Tetragonal Na2La2NCl5 from first principles

Na2La2NCl5 was modelled from Na2La2PCl5 (I4/mmm; itself a randomly generated crystal) by replacing P by N.

Method
We optimised the atoms and lattice with plane-wave HSE06+D3 in VASP, keeping the symmetry. We then ran r2SCAN+rVV10 (VASP) and MGGAC (VASP) on the result. For comparison we relaxed it with r2SCAN+D3(BJ) (VASP).

Computing times, on virtual CPUs of a shared AMD EPYC server
Method | k-points | One run
HSE06+D3 (VASP) | 3×3×3 | 6.3 min on 8 CPUs
r2SCAN+D3(BJ) (VASP) | 5×5×5 | 4.8 min on 2 CPUs
r2SCAN+rVV10 (VASP) | 5×5×5 | 11 min on 1 CPU
MGGAC (VASP) | 5×5×5 | 6.5 min on 1 CPU
r2SCANh (VASP) | 3×3×3 | 4.2 min on 6 CPUs
One run is the wall time to compute the 10-atom cell from scratch, at fixed geometry with those k-points, plus any analysis of its bands, orbitals and charges, which differs between methods. Semilocal runs correct the energies, forces and stresses of HSE06+D3 (VASP) for a coarse k-mesh, and a single run's time leaves them out.

A machine-learned potential finds that this structure, once disturbed, distorts and gains at least 287 meV per atom. HSE06+D3 (VASP): In tests on layered crystals, this functional mostly had a layer's own lattice within 1%, but put the layers 2 to 3% too far apart. MGGAC is a meta-GGA whose exchange comes from a model hole and depends on the kinetic energy density alone. The HSE06+D3 k-mesh is coarse, which can put its gap about 0.05 eV off.

Structure
data_Na2La2NCl5
_symmetry_space_group_name_H-M 'I4/mmm'
_symmetry_Int_Tables_number 139
_cell_length_a 5.511
_cell_length_b 5.511
_cell_length_c 18.028
_cell_angle_alpha 90
_cell_angle_beta 90
_cell_angle_gamma 90
loop_
_atom_site_label
_atom_site_fract_x
_atom_site_fract_y
_atom_site_fract_z
Na1 0 0 0.3426
N1 0 0 0.5
Cl1 0 0 0
Cl2 0 0.5 0.1512
La1 0 0.5 0

Na has 4 Cl at 2.76 and 1 N at 2.84 Å; La has 4 Cl at 2.73 to 2.76 and 2 N at 2.76 Å.

Properties
Band gap (eV): HSE06+D3 gives 0.56, r2SCAN+D3(BJ) gives 0.17, r2SCAN+rVV10 gives 0.16, MGGAC gives 0.26
Formation energy (eV/atom): r2SCAN+D3(BJ) gives −1.987
Volume per atom (Å³): HSE06+D3 gives 27.37, r2SCAN+D3(BJ) gives 27.25

In HSE06+D3 the valence edge is mainly N p; the conduction edge is mainly La d. G0W0@r2SCAN in the program VASP has no result, as it needs a gap in the underlying bands, and they have none. evGW0@r2SCAN in the program VASP has no result, as it needs a gap in the underlying bands, and they have none.